Relaxed structures from a DFT study of these cases:
- Si on Hf's site in Hf2Si (I4/mcm)
- interstitial Hf in Hf2Si (I4/mcm)
- interstitial Si in Hf2Si (I4/mcm)
- Hf vacancy in Hf2Si (I4/mcm)
- Si vacancy in Hf2Si (I4/mcm)
- Hf on Si's site in Hf2Si (I4/mcm)

They can include metastable forms and reference structures, such as a clean host or a free molecule. Learned potentials proposed many of the starting structures, and made any amorphous part.

A periodic cell (Hf127Si64), relaxed in r2SCAN:
191
Lattice="-13.1119 0 -10.3484 0 13.1119 -10.3484 0 -13.1119 -10.3484" pbc="T T T"
Hf -12.084 -2.248 -25.863
Hf -8.803 -1.027 -25.868
Hf -10.862 1.033 -25.866
Hf -12.09 4.315 -25.866
Si -9.833 -3.277 -24.578
Si -6.549 -0.003 -24.575
Si -9.833 3.278 -24.579
Hf -12.084 -4.306 -23.284
Hf -7.58 -2.253 -23.284
Hf -10.861 -1.027 -23.284
Hf -8.801 1.028 -23.284
Hf -12.088 2.26 -23.284
Hf -10.866 5.506 -23.284
Si -9.833 -3.277 -21.99
Si -6.549 -0.003 -21.993
Si -9.833 3.278 -21.989
Hf -12.085 -8.808 -20.696
Hf -8.808 -7.582 -20.694
Hf -10.864 -5.526 -20.696
Hf -7.582 -4.305 -20.696
Hf -5.52 -2.253 -20.699
Hf -12.084 -2.248 -20.704
Hf -2.227 -1.051 -20.707
Hf -8.803 -1.027 -20.7
Hf -10.862 1.033 -20.702
Hf -4.295 1.017 -20.701
Hf -7.583 2.249 -20.699
Hf -12.09 4.315 -20.702
Hf -5.527 4.305 -20.699
Hf -8.824 5.546 -20.705
Hf -10.89 7.612 -20.716
Hf -12.08 10.879 -20.64
Si -9.835 -9.83 -19.4
Si -6.56 -6.555 -19.4
Si -9.832 -3.275 -19.404
Si -3.278 -3.279 -19.397
Si -6.551 0 -19.407
Si 0.001 0 -19.397
Si -9.836 3.284 -19.409
Si -3.278 3.273 -19.407
Si -6.562 6.558 -19.409
Si -9.826 9.839 -19.4
Hf -8.802 -12.078 -18.105
Hf -12.085 -10.861 -18.108
Hf -7.586 -8.803 -18.105
Hf -10.867 -7.578 -18.1
Hf -4.312 -7.587 -18.105
Hf -8.812 -5.523 -18.1
Hf -12.084 -4.306 -18.087
Hf -5.529 -4.305 -18.108
Hf -7.581 -2.247 -18.112
Hf -1.031 -2.247 -18.104
Hf -10.858 -1.026 -18.109
Hf -4.305 -1.028 -18.108
Hf -8.802 1.034 -18.114
Hf -2.25 1.027 -18.108
Hf -12.085 2.251 -18.111
Hf -5.528 2.25 -18.113
Hf -7.586 4.308 -18.114
Hf -1.031 4.303 -18.112
Hf -10.867 5.534 -18.12
Hf -4.312 5.524 -18.114
Hf -8.812 7.589 -18.12
Hf -12.084 8.806 -18.133
Hf -10.858 12.086 -18.111
Si -9.836 -9.828 -16.81
Si -6.562 -6.554 -16.81
Si -9.826 -3.273 -16.819
Si -3.28 -3.279 -16.812
Si -6.556 0.001 -16.817
Si 0.001 0.002 -16.812
Si -9.835 3.282 -16.82
Si -3.279 3.278 -16.817
Si -6.56 6.557 -16.82
Si -9.832 9.837 -16.815
Hf -12.08 -2.233 -15.58
Hf -7.583 -10.863 -15.521
Hf -5.527 -8.807 -15.521
Hf -8.824 -7.566 -15.514
Hf -2.251 -7.587 -15.519
Hf -10.89 -5.499 -15.504
Hf -4.311 -5.528 -15.517
Hf -7.593 -4.3 -15.517
Hf -1.03 -4.306 -15.515
Hf -5.529 -2.249 -15.521
Hf -8.808 -1.027 -15.524
Hf -2.251 -1.027 -15.519
Hf -10.862 1.032 -15.528
Hf -4.307 1.029 -15.522
Hf -7.584 2.252 -15.525
Hf -1.029 2.251 -15.521
Hf -12.085 4.304 -15.523
Hf -5.53 4.306 -15.525
Hf -8.808 5.53 -15.525
Hf -2.251 5.53 -15.524
Hf -10.864 7.586 -15.523
Hf -4.31 7.584 -15.528
Hf -7.582 8.807 -15.523
Hf -5.52 10.859 -15.52
Si -3.275 -9.841 -14.227
Si -6.556 -6.557 -14.231
Si -0.001 -6.557 -14.23
Si -9.873 -3.279 -14.216
Si -3.28 -3.278 -14.227
Si -13.106 -0.024 -14.218
Si -6.558 0 -14.229
Si 0 0.002 -14.227
Si -9.835 3.28 -14.23
Si -3.278 3.28 -14.229
Si -6.558 6.557 -14.23
Si 0.001 6.595 -14.216
Si -3.254 9.828 -14.218
Hf -5.527 -10.863 -12.936
Hf -7.586 -8.803 -12.936
Hf -1.025 -8.81 -12.936
Hf -4.306 -7.589 -12.936
Hf -8.784 -5.524 -12.936
Hf -2.251 -5.529 -12.936
Hf -5.538 -4.302 -12.936
Hf -7.606 -2.251 -12.936
Hf -1.03 -2.248 -12.936
Hf -10.851 -1.018 -12.936
Hf -4.307 -1.027 -12.936
Hf -8.803 1.032 -12.936
Hf -2.251 1.029 -12.936
Hf -12.082 2.235 -12.936
Hf -5.531 2.253 -12.936
Hf -7.585 4.307 -12.936
Hf -1.027 4.328 -12.936
Hf -10.863 5.529 -12.936
Hf -4.31 5.525 -12.936
Hf -8.807 7.585 -12.936
Hf -2.26 7.573 -12.936
Hf -5.513 8.804 -12.936
Hf -4.294 12.071 -12.936
Si -9.873 -3.279 -11.655
Si -13.106 -0.024 -11.653
Si 0.001 6.595 -11.655
Si -3.254 9.828 -11.653
Si -3.275 -9.841 -11.644
Si -6.556 -6.557 -11.64
Si -0.001 -6.557 -11.641
Si -3.28 -3.278 -11.644
Si -6.558 0 -11.642
Si 0 0.002 -11.644
Si -9.835 3.28 -11.641
Si -3.278 3.28 -11.642
Si -6.558 6.557 -11.641
Hf -1.025 -10.87 -10.351
Hf -2.251 -7.587 -10.352
Hf -4.311 -5.528 -10.354
Hf -7.593 -4.3 -10.354
Hf -1.03 -4.306 -10.356
Hf -5.529 -2.249 -10.35
Hf -2.251 -1.027 -10.352
Hf -1.029 2.251 -10.35
Hf -8.808 -1.027 -10.347
Hf -10.862 1.032 -10.343
Hf -4.307 1.029 -10.349
Hf -7.584 2.252 -10.346
Hf -5.53 4.306 -10.346
Hf -2.251 5.53 -10.347
Hf -4.31 7.584 -10.343
Hf -1.045 8.802 -10.291
Si -0.003 -6.558 -9.056
Si -3.28 -3.279 -9.059
Si -6.556 0.001 -9.054
Si 0.001 0.002 -9.059
Si -3.279 3.278 -9.054
Si -0.005 6.548 -9.052
Hf -2.252 -5.532 -7.76
Hf -5.529 -4.305 -7.763
Hf -7.581 -2.247 -7.759
Hf -1.031 -2.247 -7.767
Hf -4.305 -1.028 -7.763
Hf -2.25 1.027 -7.763
Hf -5.528 2.25 -7.758
Hf -1.031 4.303 -7.759
Hf -2.252 7.58 -7.762
Si -0.005 -6.564 -6.471
Si -3.278 -3.279 -6.474
Si -6.551 0 -6.464
Si 0.001 0 -6.474
Si -3.278 3.273 -6.464
Si -0.003 6.554 -6.467
Hf -1.045 -4.31 -5.231
Hf -2.227 -1.051 -5.164
Hf -4.295 1.017 -5.171
Hf -1.025 2.242 -5.172
Hf -0.936 -2.342 -2.587
Hf -2.237 1.016 -2.587

A periodic cell (Hf128Si63), relaxed in r2SCAN:
191
Lattice="-13.1119 0 -10.3484 0 13.1119 -10.3484 0 -13.1119 -10.3484" pbc="T T T"
Hf -10.858 -1.029 -28.448
Hf -12.083 2.254 -28.448
Hf -12.085 -2.25 -25.859
Hf -8.803 -1.028 -25.867
Hf -10.862 1.026 -25.859
Hf -12.084 4.309 -25.867
Si -9.831 -3.279 -24.575
Si -6.55 0 -24.576
Si -9.832 3.28 -24.575
Hf -12.083 -4.31 -23.283
Hf -7.58 -2.251 -23.283
Hf -10.86 -1.029 -23.284
Hf -8.802 1.029 -23.283
Hf -12.083 2.252 -23.284
Hf -10.861 5.532 -23.283
Si -9.832 -3.28 -21.99
Si -6.549 0 -21.99
Si -9.832 3.28 -21.99
Hf -12.095 -8.826 -20.697
Hf -8.807 -7.588 -20.699
Hf -10.861 -5.532 -20.698
Hf -7.581 -4.306 -20.698
Hf -12.083 -2.252 -20.697
Hf -5.521 -2.248 -20.699
Hf -8.802 -1.029 -20.698
Hf -2.222 -1.028 -20.675
Hf -10.86 1.029 -20.697
Hf -4.286 1.016 -20.697
Hf -7.58 2.251 -20.698
Hf -12.083 4.31 -20.698
Hf -5.524 4.305 -20.699
Hf -8.806 5.53 -20.698
Hf -10.864 7.591 -20.699
Hf -12.084 10.89 -20.675
Si -9.837 -9.837 -19.405
Si -6.556 -6.556 -19.405
Si -9.832 -3.28 -19.406
Si -3.275 -3.275 -19.405
Si -6.55 0 -19.405
Si 0 0 -19.366
Si -9.831 3.279 -19.406
Si -3.275 3.275 -19.405
Si -6.556 6.556 -19.405
Si -9.837 9.837 -19.405
Hf -8.809 -12.08 -18.111
Hf -7.586 -8.806 -18.11
Hf -10.864 -7.588 -18.11
Hf -8.806 -5.53 -18.111
Hf -12.084 -4.309 -18.113
Hf -5.526 -4.306 -18.11
Hf -7.582 -2.251 -18.111
Hf -1.029 -2.254 -18.1
Hf -10.862 -1.026 -18.122
Hf -4.303 -1.031 -18.111
Hf -8.803 1.028 -18.113
Hf -2.254 1.029 -18.1
Hf -5.524 2.248 -18.11
Hf -12.085 2.25 -18.122
Hf -7.582 4.306 -18.111
Hf -1.031 4.303 -18.111
Hf -10.861 5.53 -18.111
Hf -4.306 5.526 -18.11
Hf -8.806 7.586 -18.11
Hf -12.08 8.809 -18.111
Si -9.835 -9.834 -16.811
Si -6.556 -6.556 -16.816
Si -9.835 -3.278 -16.821
Si -3.277 -3.278 -16.811
Si -6.556 -0.002 -16.816
Si 0 0 -16.826
Si -9.834 3.277 -16.821
Si -3.278 3.277 -16.811
Si -13.11 6.556 -16.816
Si -6.556 6.556 -16.816
Si -9.834 9.835 -16.811
Hf -7.582 -10.861 -15.521
Hf -5.526 -8.806 -15.522
Hf -8.806 -7.582 -15.522
Hf -2.248 -7.588 -15.522
Hf -10.864 -5.524 -15.522
Hf -4.306 -5.53 -15.522
Hf -7.586 -4.306 -15.522
Hf -1.028 -4.309 -15.519
Hf -12.083 -2.254 -15.533
Hf -5.53 -2.251 -15.521
Hf -8.809 -1.031 -15.522
Hf -2.25 -1.026 -15.511
Hf -10.858 1.029 -15.533
Hf -4.309 1.028 -15.519
Hf -7.588 2.248 -15.522
Hf -1.026 2.25 -15.511
Hf -12.08 4.303 -15.522
Hf -5.53 4.306 -15.522
Hf -8.806 5.526 -15.522
Hf -2.251 5.53 -15.521
Hf -10.861 7.582 -15.521
Hf -4.306 7.586 -15.522
Hf -7.582 8.806 -15.522
Hf -5.524 10.864 -15.522
Si -3.275 -9.837 -14.228
Si -6.556 -6.556 -14.228
Si 0 -6.562 -14.228
Si -9.837 -3.275 -14.228
Si -3.279 -3.28 -14.226
Si -6.562 0 -14.228
Si 0 0 -14.22
Si -9.837 3.275 -14.228
Si -3.28 3.279 -14.226
Si -6.556 6.556 -14.228
Si 0 6.562 -14.228
Si -3.275 9.837 -14.228
Hf -10.89 -1.028 -12.957
Hf -12.084 2.222 -12.957
Hf -5.521 -10.864 -12.933
Hf -7.581 -8.806 -12.935
Hf -1.016 -8.826 -12.935
Hf -4.305 -7.588 -12.933
Hf -8.807 -5.524 -12.933
Hf -2.251 -5.532 -12.935
Hf -12.095 -4.286 -12.935
Hf -5.53 -4.306 -12.935
Hf -1.029 -2.252 -12.935
Hf -7.591 -2.248 -12.933
Hf -4.31 -1.029 -12.935
Hf -8.826 1.016 -12.935
Hf -2.252 1.029 -12.935
Hf -5.532 2.251 -12.935
Hf -7.588 4.305 -12.933
Hf -1.029 4.31 -12.935
Hf -10.864 5.521 -12.933
Hf -4.306 5.53 -12.935
Hf -8.806 7.581 -12.935
Hf -2.248 7.591 -12.933
Hf -5.524 8.807 -12.933
Hf -4.286 12.095 -12.935
Si -3.266 -9.845 -11.642
Si -6.556 -6.556 -11.642
Si 0 -6.563 -11.642
Si -9.845 -3.266 -11.642
Si -3.28 -3.28 -11.642
Si -6.563 0 -11.642
Si 0 0 -11.642
Si -9.845 3.266 -11.642
Si -3.28 3.28 -11.642
Si -6.556 6.556 -11.642
Si 0 6.563 -11.642
Si -3.266 9.845 -11.642
Hf -2.248 -7.591 -10.351
Hf -7.588 -4.305 -10.351
Hf -7.591 2.248 -10.351
Hf -4.305 7.588 -10.351
Hf -1.028 -10.89 -10.327
Hf -4.306 -5.53 -10.349
Hf -1.029 -4.31 -10.349
Hf -5.532 -2.251 -10.349
Hf -8.826 -1.016 -10.349
Hf -2.252 -1.029 -10.349
Hf -10.89 1.028 -10.327
Hf -4.31 1.029 -10.349
Hf -1.029 2.252 -10.349
Hf -5.53 4.306 -10.349
Hf -2.251 5.532 -10.349
Hf -1.016 8.826 -10.349
Si 0 -6.562 -9.056
Si -3.28 -3.279 -9.057
Si -6.562 0 -9.056
Si 0 0 -9.064
Si -3.279 3.28 -9.057
Si 0 6.562 -9.056
Hf -2.251 -5.53 -7.763
Hf -5.53 -4.306 -7.762
Hf -1.026 -2.25 -7.773
Hf -7.588 -2.248 -7.762
Hf -4.309 -1.028 -7.765
Hf -2.25 1.026 -7.773
Hf -5.53 2.251 -7.763
Hf -1.028 4.309 -7.765
Hf -4.306 5.53 -7.762
Hf -2.248 7.588 -7.762
Si -0.002 -6.556 -6.468
Si -3.278 -3.277 -6.473
Si -6.556 0.002 -6.468
Si 0 0 -6.458
Si -3.277 3.278 -6.473
Hf -1.031 -4.303 -5.173
Hf -2.254 -1.029 -5.184
Hf -4.303 1.031 -5.173
Hf -1.029 2.254 -5.184
Si 0 0 -3.918
Hf -1.028 -2.222 -2.609
Hf -2.222 1.028 -2.609

A periodic cell (Hf129Si63), relaxed in r2SCAN:
192
Lattice="-13.1119 0 -10.3484 0 13.1119 -10.3484 0 -13.1119 -10.3484" pbc="T T T"
Hf -10.846 -1.032 -28.427
Hf -12.08 2.266 -28.427
Hf -12.084 -2.252 -25.851
Hf -8.802 -1.029 -25.865
Hf -10.859 1.028 -25.851
Hf -12.083 4.31 -25.865
Si -9.83 -3.28 -24.572
Si -6.554 -0.001 -24.578
Si -9.832 3.282 -24.572
Hf -12.083 -4.309 -23.282
Hf -7.58 -2.251 -23.281
Hf -10.859 -1.029 -23.281
Hf -8.803 1.029 -23.282
Hf -12.083 2.253 -23.281
Hf -10.861 5.532 -23.281
Si -9.831 -3.28 -21.99
Si -6.553 0 -21.99
Si -9.831 3.28 -21.99
Hf -12.074 -8.798 -20.694
Hf -8.802 -7.579 -20.695
Hf -10.861 -5.532 -20.7
Hf -7.582 -4.307 -20.698
Hf -12.083 -2.253 -20.699
Hf -5.522 -2.247 -20.696
Hf -8.803 -1.029 -20.698
Hf -10.859 1.029 -20.699
Hf -4.314 1.038 -20.694
Hf -7.58 2.251 -20.7
Hf -12.083 4.309 -20.698
Hf -5.533 4.31 -20.695
Hf -8.805 5.53 -20.698
Hf -10.865 7.59 -20.696
Hf -2.303 -1.07 -20.632
Hf -12.042 10.809 -20.632
Si -9.828 -9.815 -19.385
Si -6.556 -6.556 -19.404
Si -9.832 -3.282 -19.408
Si -3.284 -3.297 -19.385
Si -6.554 0.001 -19.403
Si -9.83 3.28 -19.408
Si -3.297 3.284 -19.385
Si -6.556 6.556 -19.404
Si -9.815 9.828 -19.385
Si 0 0 -19.33
Hf -8.803 -12.078 -18.103
Hf -7.58 -8.801 -18.105
Hf -10.863 -7.58 -18.102
Hf -8.803 -5.53 -18.114
Hf -2.249 -5.532 -18.102
Hf -12.083 -4.31 -18.116
Hf -5.532 -4.311 -18.105
Hf -7.58 -2.252 -18.115
Hf -1.032 -2.266 -18.078
Hf -10.859 -1.028 -18.129
Hf -4.309 -1.033 -18.103
Hf -8.802 1.029 -18.116
Hf -2.266 1.032 -18.078
Hf -5.532 2.249 -18.102
Hf -12.084 2.252 -18.129
Hf -7.582 4.309 -18.114
Hf -1.033 4.309 -18.103
Hf -10.86 5.531 -18.115
Hf -4.311 5.532 -18.105
Hf -8.801 7.58 -18.105
Hf -12.078 8.803 -18.103
Hf -7.58 10.863 -18.102
Si -9.83 -9.83 -16.803
Si -6.556 -6.556 -16.816
Si -9.83 -3.282 -16.829
Si -3.282 -3.282 -16.803
Si -6.556 -0.002 -16.816
Si 0 0 -16.787
Si -9.83 3.282 -16.829
Si -3.282 3.282 -16.803
Si -13.11 6.556 -16.816
Si -6.556 6.556 -16.816
Si -9.83 9.83 -16.803
Hf -12.08 -2.266 -15.554
Hf -10.846 1.032 -15.554
Hf -7.58 -10.86 -15.517
Hf -5.532 -8.801 -15.528
Hf -8.803 -7.582 -15.519
Hf -2.249 -7.58 -15.53
Hf -10.863 -5.532 -15.53
Hf -4.309 -5.53 -15.519
Hf -7.58 -4.311 -15.528
Hf -1.029 -4.31 -15.517
Hf -5.531 -2.252 -15.517
Hf -8.803 -1.033 -15.529
Hf -2.252 -1.028 -15.503
Hf -4.31 1.029 -15.517
Hf -7.58 2.249 -15.53
Hf -1.028 2.252 -15.503
Hf -12.078 4.309 -15.529
Hf -5.53 4.309 -15.519
Hf -8.801 5.532 -15.528
Hf -2.252 5.531 -15.517
Hf -10.86 7.58 -15.517
Hf -4.311 7.58 -15.528
Hf -7.582 8.803 -15.519
Hf -5.532 10.863 -15.53
Si -3.284 -9.815 -14.247
Si -6.556 -6.556 -14.228
Si -0.001 -6.558 -14.229
Si -9.828 -3.297 -14.247
Si -3.28 -3.282 -14.224
Si -6.558 0.001 -14.229
Si 0 0 -14.218
Si -9.815 3.284 -14.247
Si -3.282 3.28 -14.224
Si -6.556 6.556 -14.228
Si 0.001 6.558 -14.229
Si -3.297 9.828 -14.247
Hf -2.303 -12.042 -13
Hf -10.809 -1.07 -13
Hf -12.042 2.303 -13
Hf -1.07 10.809 -13
Hf -5.522 -10.865 -12.937
Hf -7.582 -8.805 -12.935
Hf -1.038 -8.798 -12.939
Hf -4.31 -7.579 -12.937
Hf -8.802 -5.533 -12.937
Hf -2.251 -5.532 -12.932
Hf -12.074 -4.314 -12.939
Hf -5.53 -4.307 -12.935
Hf -1.029 -2.253 -12.933
Hf -7.59 -2.247 -12.937
Hf -4.309 -1.029 -12.934
Hf -8.798 1.038 -12.939
Hf -2.253 1.029 -12.933
Hf -5.532 2.251 -12.932
Hf -7.579 4.31 -12.937
Hf -1.029 4.309 -12.934
Hf -10.865 5.522 -12.937
Hf -4.307 5.53 -12.935
Hf -8.805 7.582 -12.935
Hf -2.247 7.59 -12.937
Hf -5.533 8.802 -12.937
Hf -4.314 12.074 -12.939
Si -3.29 -9.822 -11.642
Si -6.556 -6.556 -11.642
Si 0 -6.559 -11.642
Si -9.822 -3.29 -11.642
Si -3.28 -3.28 -11.642
Si -6.559 0 -11.642
Si 0 0 -11.642
Si -9.822 3.29 -11.642
Si -3.28 3.28 -11.642
Si -6.556 6.556 -11.642
Si 0 6.559 -11.642
Si -3.29 9.822 -11.642
Hf -5.532 -2.251 -10.351
Hf -2.253 -1.029 -10.351
Hf -1.029 2.253 -10.351
Hf -2.251 5.532 -10.351
Hf -1.07 -10.809 -10.284
Hf -2.247 -7.59 -10.347
Hf -4.307 -5.53 -10.349
Hf -7.579 -4.31 -10.347
Hf -1.029 -4.309 -10.35
Hf -8.798 -1.038 -10.345
Hf -4.309 1.029 -10.35
Hf -10.809 1.07 -10.284
Hf -7.59 2.247 -10.347
Hf -5.53 4.307 -10.349
Hf -4.31 7.579 -10.347
Hf -1.038 8.798 -10.345
Si 0.001 -6.558 -9.055
Si -3.282 -3.28 -9.06
Si -6.558 -0.001 -9.055
Si 0 0 -9.066
Si -3.28 3.282 -9.06
Si -0.001 6.558 -9.055
Hf -2.252 -5.531 -7.766
Hf -5.53 -4.309 -7.765
Hf -1.028 -2.252 -7.781
Hf -4.31 -1.029 -7.767
Hf -2.252 1.028 -7.781
Hf -5.531 2.252 -7.766
Hf -1.029 4.31 -7.767
Hf -4.309 5.53 -7.765
Si -0.002 -6.556 -6.468
Si -3.282 -3.282 -6.481
Si -6.556 0.002 -6.468
Si 0 0 -6.497
Si -3.282 3.282 -6.481
Hf -1.033 -4.309 -5.18
Hf -2.266 -1.032 -5.206
Hf -4.309 1.033 -5.18
Hf -1.032 2.266 -5.206
Si 0 0 -3.954
Hf 0 0 -1.294

A periodic cell (Hf127Si65), relaxed in r2SCAN:
192
Lattice="-13.1119 0 -10.3484 0 13.1119 -10.3484 0 -13.1119 -10.3484" pbc="T T T"
Si -13.102 -0.01 -29.761
Hf -12.086 2.248 -28.458
Si -13.11 -0.007 -27.17
Hf -12.084 -2.251 -25.875
Hf -8.806 -1.028 -25.871
Hf -10.864 1.029 -25.87
Hf -12.096 4.304 -25.866
Si -9.835 -3.278 -24.58
Si -6.553 -0.003 -24.576
Si -9.838 3.279 -24.577
Hf -10.864 -7.58 -23.284
Hf -8.808 -5.526 -23.284
Hf -12.084 -4.306 -23.284
Hf -7.583 -2.252 -23.284
Hf -10.863 -1.03 -23.284
Hf -8.804 1.027 -23.284
Hf -12.089 2.251 -23.284
Hf -10.881 5.513 -23.284
Si -9.835 -3.278 -21.988
Si -6.553 -0.003 -21.992
Si -9.838 3.279 -21.991
Hf -10.904 7.626 -20.769
Hf -12.085 -8.802 -20.693
Hf -8.81 -7.578 -20.691
Hf -10.864 -5.525 -20.688
Hf -7.586 -4.305 -20.693
Hf -12.084 -2.251 -20.693
Hf -5.522 -2.254 -20.698
Hf -8.806 -1.028 -20.697
Hf -2.234 -1.043 -20.711
Hf -10.864 1.029 -20.698
Hf -4.3 1.022 -20.702
Hf -7.586 2.251 -20.7
Hf -12.096 4.304 -20.702
Hf -5.529 4.308 -20.7
Hf -8.829 5.55 -20.711
Hf -12.064 10.865 -20.731
Si -9.836 -9.825 -19.396
Si -6.563 -6.553 -19.397
Si -9.838 -3.276 -19.399
Si -3.264 -3.289 -19.416
Si -13.11 -0.007 -19.398
Si -6.553 -0.001 -19.408
Si -9.838 3.285 -19.411
Si -3.278 3.275 -19.408
Si -6.564 6.559 -19.409
Si -9.835 9.846 -19.415
Hf -8.804 -12.077 -18.104
Hf -7.589 -8.801 -18.101
Hf -10.87 -7.574 -18.092
Hf -4.312 -7.586 -18.105
Hf -8.817 -5.52 -18.094
Hf -12.082 -4.308 -18.072
Hf -5.525 -4.305 -18.112
Hf -1.022 -2.256 -18.121
Hf -7.582 -2.248 -18.111
Hf -10.858 -1.028 -18.104
Hf -4.299 -1.033 -18.117
Hf -8.804 1.035 -18.115
Hf -2.246 1.022 -18.117
Hf -12.086 2.248 -18.11
Hf -5.529 2.252 -18.118
Hf -7.589 4.311 -18.118
Hf -10.87 5.538 -18.127
Hf -4.312 5.526 -18.114
Hf -8.817 7.592 -18.126
Hf -12.082 8.804 -18.147
Hf -10.858 12.084 -18.116
Si -9.838 -9.827 -16.809
Si -6.564 -6.553 -16.81
Si -9.835 -3.266 -16.805
Si -3.271 -3.282 -16.822
Si -13.102 -0.01 -16.807
Si -6.548 0.004 -16.826
Si -9.836 3.287 -16.823
Si -3.281 3.271 -16.824
Si -6.563 6.559 -16.822
Si -9.838 9.836 -16.82
Hf -7.586 -10.861 -15.519
Hf -5.529 -8.804 -15.519
Hf -8.829 -7.562 -15.509
Hf -2.25 -7.583 -15.523
Hf -10.904 -5.486 -15.45
Hf -4.31 -5.527 -15.523
Hf -7.584 -4.303 -15.519
Hf -1.028 -4.307 -15.525
Hf -12.064 -2.247 -15.488
Hf -5.519 -2.246 -15.528
Hf -8.791 -1.002 -15.533
Hf -2.247 -1.032 -15.528
Hf -10.858 1.039 -15.525
Hf -4.302 1.024 -15.529
Hf -1.034 2.238 -15.528
Hf -7.584 2.254 -15.529
Hf -12.085 4.31 -15.526
Hf -5.531 4.305 -15.529
Hf -8.81 5.534 -15.529
Hf -2.261 5.512 -15.528
Hf -10.864 7.587 -15.531
Hf -4.312 7.579 -15.523
Hf -7.586 8.807 -15.526
Hf -5.522 10.858 -15.521
Si -3.276 -9.835 -14.228
Si -6.561 -6.553 -14.227
Si 0 -6.553 -14.232
Si -3.276 -3.28 -14.231
Si -9.77 -3.214 -14.247
Si -13.104 0.001 -14.219
Si -6.546 0.009 -14.234
Si 0 -0.005 -14.23
Si -9.833 3.287 -14.232
Si -3.284 3.268 -14.234
Si -0.039 6.525 -14.223
Si -6.562 6.555 -14.232
Si -3.266 9.825 -14.217
Hf -5.528 -10.861 -12.936
Hf -7.59 -8.801 -12.936
Hf -1.027 -8.804 -12.936
Hf -4.307 -7.585 -12.936
Hf -8.808 -5.507 -12.936
Hf -2.249 -5.528 -12.936
Hf -5.531 -4.304 -12.936
Si -11.925 -3.9 -12.936
Hf -1.028 -2.252 -12.936
Hf -7.57 -2.231 -12.936
Hf -10.833 -0.996 -12.936
Hf -4.304 -1.03 -12.936
Hf -8.787 1.048 -12.936
Hf -2.25 1.023 -12.936
Hf -12.077 2.251 -12.936
Hf -5.529 2.253 -12.936
Hf -7.586 4.308 -12.936
Hf -1.041 4.29 -12.936
Hf -4.321 5.51 -12.936
Hf -2.289 7.549 -12.936
Hf -5.522 8.801 -12.936
Hf -4.299 12.077 -12.936
Si -13.104 0.001 -11.652
Si -3.266 9.825 -11.654
Si -3.276 -9.835 -11.643
Si -6.561 -6.553 -11.644
Si 0 -6.553 -11.639
Si -3.276 -3.28 -11.64
Si -9.77 -3.214 -11.625
Si -6.546 0.009 -11.637
Si 0 -0.005 -11.641
Si -9.833 3.287 -11.639
Si -3.284 3.268 -11.637
Si -0.039 6.525 -11.648
Si -6.562 6.555 -11.639
Hf -7.584 -4.303 -10.352
Hf -1.015 8.793 -10.382
Hf -1.025 -10.865 -10.349
Hf -2.25 -7.583 -10.348
Hf -4.31 -5.527 -10.349
Hf -1.028 -4.307 -10.346
Hf -5.519 -2.246 -10.343
Hf -8.791 -1.002 -10.338
Hf -2.247 -1.032 -10.343
Hf -10.858 1.039 -10.346
Hf -4.302 1.024 -10.342
Hf -1.034 2.238 -10.343
Hf -7.584 2.254 -10.342
Hf -5.531 4.305 -10.342
Hf -2.261 5.512 -10.343
Hf -4.312 7.579 -10.348
Si -0.008 6.553 -9.072
Si -0.001 -6.552 -9.047
Si -3.271 -3.282 -9.049
Si -6.548 0.004 -9.045
Si -3.281 3.271 -9.047
Hf -1.03 -8.809 -7.763
Hf -2.246 -5.532 -7.751
Hf -5.525 -4.305 -7.759
Hf -1.022 -2.256 -7.75
Hf -7.582 -2.248 -7.76
Hf -4.299 -1.033 -7.754
Hf -2.246 1.022 -7.754
Hf -5.529 2.252 -7.753
Hf -1.03 4.303 -7.759
Hf -2.246 7.58 -7.772
Si -0.008 -6.559 -6.451
Si -3.264 -3.289 -6.455
Si -6.553 -0.001 -6.463
Si -3.278 3.275 -6.463
Si -0.001 6.56 -6.476
Hf -2.234 -1.043 -5.16
Hf -4.3 1.022 -5.169
Hf -1.025 2.247 -5.173
Hf -1.015 -4.319 -5.141
Hf -0.999 -2.265 -2.587
Hf -2.246 1.025 -2.587
